Relaxed point defects in Ca2MgO3 (P-3m1)

Each is one defect in a periodic cell, named by the atoms that it adds and removes. Nearby atoms may have rearranged, and its site needn't be the most stable one. Unless it was free, the lattice is the bulk crystal's, which may come from another functional.

One interstitial Sr atom (Ca18Mg9O27Sr, charge +2), loosely relaxed in r2SCAN:
55
Lattice="-9.7709 0 0 -4.8854 -8.4618 0 -4.8854 2.8206 7.999" pbc="T T T"
Mg -8.143 -7.88 0.05
Mg -10.885 -3.116 0.059
Mg -5.393 -3.114 0.051
O -13.028 -7.522 1.078
O -9.749 -7.46 1.083
O -6.537 -7.46 1.083
O -11.336 -4.714 1.083
O -8.145 -4.701 1.094
O -4.952 -4.714 1.083
O -9.727 -1.928 1.084
O -6.557 -1.931 1.083
O -3.255 -1.881 1.455
Ca -14.696 -6.56 2.429
Ca -11.362 -6.559 2.429
Ca -8.143 -0.984 2.43
Ca -13.031 -3.775 2.522
Ca -11.388 -0.93 2.523
Ca -4.898 -0.933 2.523
Ca -8.144 -6.541 2.602
Ca -9.737 -3.78 2.605
Ca -6.551 -3.78 2.602
O -13.027 -5.565 3.832
O -9.836 -0.039 3.834
O -6.45 -0.037 3.831
O -11.374 -2.836 3.932
O -4.916 -2.837 3.932
O -3.257 0.033 3.933
O -9.781 -5.646 3.953
O -6.504 -5.647 3.953
O -8.143 -2.81 3.954
Sr -8.144 0.942 4.949
Ca -14.671 -4.675 5.323
Ca -11.385 -4.675 5.323
Ca -13.029 -1.881 5.259
Ca -9.788 -1.908 5.322
Ca -6.5 -1.906 5.324
Ca -11.43 0.94 5.323
Ca -4.857 0.941 5.323
Ca -8.142 -4.702 5.388
O -13.029 -3.678 6.727
O -14.587 -0.98 6.726
O -11.474 -0.981 6.727
O -16.275 -3.756 6.772
O -9.78 -3.757 6.773
O -8.15 -1.057 6.765
O -13.028 1.869 6.773
O -9.865 1.935 6.77
O -6.418 1.942 6.767
Ca -8.136 0.934 7.483
Mg -16.312 -5.625 7.89
Mg -9.743 -5.623 7.89
Mg -8.145 -2.854 7.889
Mg -14.646 -2.817 7.908
Mg -11.411 -2.816 7.908
Mg -13.027 -0.011 7.908

One interstitial Sr atom (Ca18Mg9O27Sr), loosely relaxed in r2SCAN:
55
Lattice="-9.7709 0 0 -4.8854 -8.4618 0 -4.8854 2.8206 7.999" pbc="T T T"
Mg -6.59 -5.598 0.045
Mg -11.342 -2.758 0.039
Mg -8.149 -2.839 0.004
Mg -9.821 -0.094 0.044
Mg -4.946 -2.782 0.05
Mg -3.282 0.018 0.095
Sr -11.489 -6.581 0.379
O -13.07 -8.014 1.098
O -10.976 -4.48 1.077
O -6.503 -7.534 1.155
O -8.039 -4.639 1.215
O -5.151 -4.547 1.157
O -6.517 -2.002 1.225
O -9.772 -1.9 1.153
O -3.243 -1.896 1.159
O -9.654 -7.589 1.359
Ca -14.537 -6.596 2.51
Ca -12.974 -3.855 2.526
Ca -8.091 -6.575 2.614
Ca -4.86 -0.988 2.622
Ca -11.392 -0.948 2.567
Ca -6.496 -3.774 2.718
Ca -9.705 -3.73 2.659
Ca -8.145 -1.023 2.667
Ca -11.399 -6.563 2.913
O -16.251 -5.693 3.986
O -14.599 -2.825 3.985
O -11.384 -2.846 3.989
O -8.164 -2.811 4.046
O -13.01 -0.01 3.98
O -9.742 -0.003 3.993
O -6.543 0.004 4.039
O -9.782 -5.613 4.051
O -13.005 -5.651 4.155
Ca -13.001 -1.883 5.318
Ca -9.803 -1.862 5.349
Ca -11.386 0.91 5.312
Ca -14.638 -4.712 5.389
Ca -8.196 -4.731 5.392
Ca -6.515 -1.805 5.388
Ca -4.871 0.934 5.398
Ca -11.418 -4.67 5.497
Ca -8.176 0.946 5.491
O -16.316 -3.718 6.28
O -14.558 -0.877 6.761
O -11.418 -0.929 6.798
O -13.032 1.763 6.756
O -13.046 -3.678 6.91
O -9.842 -3.704 6.869
O -8.226 -0.896 6.874
O -9.853 1.843 6.914
O -6.505 1.877 6.859
Mg -8.78 -2.447 7.949
Mg -11.557 2.201 7.941
Mg -14.242 -2.394 7.959

One interstitial Sr atom (Ca18Mg9O27Sr, charge -2), loosely relaxed in r2SCAN:
55
Lattice="-9.7709 0 0 -4.8854 -8.4618 0 -4.8854 2.8206 7.999" pbc="T T T"
Mg -8.139 -8.373 0.042
Mg -13.025 -5.669 0.001
Mg -11.334 -2.861 0.046
Mg -4.957 -2.869 0.043
O -13.023 -7.533 0.978
O -9.697 -7.5 1.1
O -6.585 -7.494 1.11
O -11.348 -4.651 1.107
O -4.945 -4.656 1.111
O -9.792 -1.951 1.105
O -6.495 -1.955 1.1
O -3.25 -1.888 1.107
O -8.146 -4.7 1.173
Ca -11.11 -6.431 2.442
Ca -8.134 -1.267 2.436
Ca -14.934 -6.428 2.462
Ca -4.875 -0.948 2.543
Ca -8.143 -6.586 2.627
Ca -13.03 -3.784 2.557
Ca -9.774 -3.759 2.624
Ca -6.512 -3.758 2.626
Ca -11.39 -0.935 2.553
Sr -8.134 0.939 3.439
O -9.7 -5.602 4.039
O -6.584 -5.602 4.035
O -8.142 -2.899 4.039
O -11.391 -2.827 3.965
O -4.892 -2.826 3.962
O -3.256 0.004 3.962
O -13.053 -5.353 4.123
O -6.235 -0.152 4.065
O -10.04 -0.118 4.103
Ca -13.029 -1.88 5.324
Ca -14.684 -4.697 5.418
Ca -11.384 -4.714 5.407
Ca -9.748 -1.88 5.401
Ca -6.538 -1.88 5.398
Ca -11.414 0.961 5.415
Ca -4.891 0.961 5.401
Ca -8.146 -4.697 5.459
Ca -8.153 0.953 5.87
O -13.024 -3.714 6.827
O -14.619 -0.962 6.823
O -11.438 -0.968 6.825
O -16.261 -3.739 6.859
O -9.796 -3.745 6.854
O -8.143 -1.008 6.925
O -13.032 1.849 6.857
O -9.844 1.92 6.926
O -6.451 1.915 6.924
Mg -14.61 -2.787 7.926
Mg -11.445 -2.793 7.927
Mg -13.032 -0.059 7.926
Mg -19.516 -5.633 7.997
Mg -16.306 -5.632 7.996

One interstitial Sr atom (Ca18Mg9O27Sr, charge -1, atomic moments summing to 0.5 μB), loosely relaxed in r2SCAN:
55
Lattice="-9.7709 0 0 -4.8854 -8.4618 0 -4.8854 2.8206 7.999" pbc="T T T"
Mg -8.152 -8.377 0.048
Mg -6.622 -5.616 0.023
Mg -9.502 -5.496 0.019
Mg -11.336 -2.859 0.043
Mg -8.163 -2.924 0.024
Mg -4.862 -2.804 0.037
Mg -0.192 -0.1 0.06
Sr -11.906 -6.841 0.462
O -6.615 -7.505 1.14
O -9.811 -1.967 1.132
O -9.559 -7.259 1.158
O -8.082 -4.661 1.176
O -11.145 -4.629 1.189
O -5.078 -4.582 1.164
O -6.522 -2.153 1.154
O -3.275 -1.878 1.162
O -13.636 -7.839 1.314
Ca -11.378 -0.923 2.542
Ca -14.658 -6.53 2.623
Ca -8.087 -6.545 2.643
Ca -12.969 -3.812 2.552
Ca -9.706 -3.731 2.633
Ca -8.083 -0.958 2.592
Ca -4.92 -0.859 2.562
Ca -6.497 -3.758 2.696
Ca -11.267 -6.532 2.887
O -14.595 -2.801 3.945
O -16.257 -5.643 4.047
O -11.384 -2.815 3.961
O -8.121 -2.806 4.05
O -9.756 0.021 4.022
O -3.239 0.011 3.979
O -12.964 -5.639 4.084
O -9.687 -5.609 4.119
O -6.459 0.028 4.119
Ca -13.017 -1.876 5.33
Ca -9.794 -1.844 5.287
Ca -11.377 0.9 5.323
Ca -14.569 -4.713 5.383
Ca -11.362 -4.661 5.445
Ca -8.096 -4.687 5.427
Ca -6.479 -1.828 5.39
Ca -8.117 0.954 5.435
Ca -4.828 0.943 5.462
O -16.125 -3.705 6.426
O -12.969 -3.703 6.812
O -9.783 -3.686 6.821
O -11.387 -0.957 6.778
O -14.578 -0.94 6.833
O -8.199 -0.865 6.839
O -12.954 1.827 6.848
O -6.493 1.893 6.848
O -9.73 1.795 6.864
Mg -8.785 -2.384 7.852
Mg -11.331 2.077 7.915

One interstitial Sr atom (Ca18Mg9O27Sr, charge +1, atomic moments summing to 0.5 μB), relaxed in r2SCAN:
55
Lattice="-9.7709 0 0 -4.8854 -8.4618 0 -4.8854 2.8206 7.999" pbc="T T T"
Mg -10.76 -3.19 0.038
O -9.712 -7.475 1.048
O -6.526 -1.955 1.049
O -13.039 -7.516 1.072
O -6.538 -7.421 1.133
O -11.326 -4.727 1.07
O -8.143 -4.701 1.128
O -4.986 -4.732 1.133
O -9.712 -1.93 1.07
O -3.264 -1.877 1.473
Ca -11.361 -6.57 2.422
Ca -8.134 -0.979 2.421
Ca -14.693 -6.561 2.476
Ca -13.041 -3.786 2.505
Ca -11.384 -0.917 2.506
Ca -4.904 -0.929 2.516
Ca -8.152 -6.555 2.607
Ca -9.731 -3.784 2.608
Ca -6.543 -3.766 2.607
O -13.021 -5.57 3.832
O -9.83 -0.042 3.832
O -6.477 -0.022 3.766
O -11.393 -2.825 3.873
O -4.935 -2.822 3.948
O -3.281 0.043 3.948
O -9.794 -5.648 3.957
O -6.514 -5.642 3.97
O -8.148 -2.798 3.957
Sr -8.136 0.936 5.007
Ca -13.033 -1.877 5.232
Ca -14.67 -4.67 5.328
Ca -11.404 -4.628 5.283
Ca -9.837 -1.914 5.283
Ca -11.433 0.936 5.328
Ca -8.149 -4.698 5.381
Ca -6.543 -1.835 5.385
Ca -4.94 0.943 5.385
O -13.03 -3.659 6.723
O -11.489 -0.989 6.723
O -9.812 1.905 6.75
O -16.285 -3.754 6.768
O -9.786 -3.753 6.77
O -14.449 -1.061 6.753
O -8.462 -1.128 6.828
O -13.034 1.876 6.767
O -6.512 2.25 6.827
Ca -8.002 0.858 7.493
Mg -16.274 -5.647 7.879
Mg -9.755 -5.562 7.887
Mg -14.594 -2.862 7.898
Mg -8.204 -2.875 7.887
Mg -11.423 -2.808 7.924
Mg -12.961 -0.033 7.898
Mg -12.939 -5.114 7.978
Mg -10.184 -0.342 7.979
